Relaxed crystal structures

LiNb3O2N2 (P63/mmc), relaxed in r2SCAN:
{"group": "P6_3/mmc", "cell": {"a": 2.942, "c": 21.629}, "sites": [["Li", "2a", 0, 0, 0], ["Nb", "2b", 0, 0, 0.25], ["Nb", "4f", "2/3", "1/3", 0.1204], ["N", "4f", "1/3", "2/3", 0.1848], ["O", "4f", "1/3", "2/3", 0.0594]]}

LiTi3O2N2 (C2/m), relaxed in r2SCAN:
{"group": "C2/m", "cell": {"a": 9.412, "b": 4.167, "c": 8.309, "beta": 116.2}, "sites": [["Li", "4i", 0.8703, 0, 0.056], ["Ti", "4i", 0.634, 0, 0.191], ["Ti", "4i", 0.3808, 0, 0.3151], ["Ti", "4i", 0.1188, 0, 0.4353], ["O", "4i", 0.3854, 0, 0.0637], ["O", "4i", 0.1294, 0, 0.1848], ["N", "4i", 0.8757, 0, 0.3075], ["N", "4i", 0.6288, 0, 0.4377]]}

LiMoO2 (P21/m), relaxed in r2SCAN:
{"group": "P2_1/m", "cell": {"a": 5.018, "b": 2.784, "c": 5.529, "beta": 108.56}, "sites": [["Li", "2e", 0.7416, 0.25, 0.4794], ["Mo", "2e", 0.212, 0.25, -0.0056], ["O", "2e", 0.4964, 0.25, 0.7735], ["O", "2e", 0.0225, 0.25, 0.2763]]}

LiMo3C2O2 (P63/mmc), relaxed in r2SCAN:
{"group": "P6_3/mmc", "cell": {"a": 2.888, "c": 21.561}, "sites": [["Li", "2a", 0, 0, 0], ["Mo", "2d", "2/3", "1/3", 0.25], ["Mo", "4f", "2/3", "1/3", 0.1203], ["C", "4f", "1/3", "2/3", 0.1845], ["O", "4f", "1/3", "2/3", 0.0593]]}

LiV3O2N2 (P63/mmc), relaxed in r2SCAN:
{"group": "P6_3/mmc", "cell": {"a": 2.725, "c": 20.582}, "sites": [["Li", "2a", 0, 0, 0], ["V", "2d", "2/3", "1/3", 0.25], ["V", "4f", "2/3", "1/3", 0.1224], ["N", "4f", "1/3", "2/3", 0.1859], ["O", "4f", "1/3", "2/3", 0.0631]]}

Li2V8O5N5 (P-6m2), relaxed in r2SCAN:
{"group": "P-6m2", "cell": {"a": 2.727, "c": 25.93}, "sites": [["N", "1c", "1/3", "2/3", 0], ["V", "2i", "2/3", "1/3", 0.0508], ["N", "2h", "1/3", "2/3", 0.1018], ["V", "2i", "2/3", "1/3", 0.152], ["O", "2h", "1/3", "2/3", 0.1993], ["Li", "2g", 0, 0, 0.2478], ["O", "2i", "2/3", "1/3", 0.2996], ["V", "2h", "1/3", "2/3", 0.3461], ["N", "2i", "2/3", "1/3", 0.3973], ["V", "2h", "1/3", "2/3", 0.4466], ["O", "1f", "2/3", "1/3", 0.5]]}
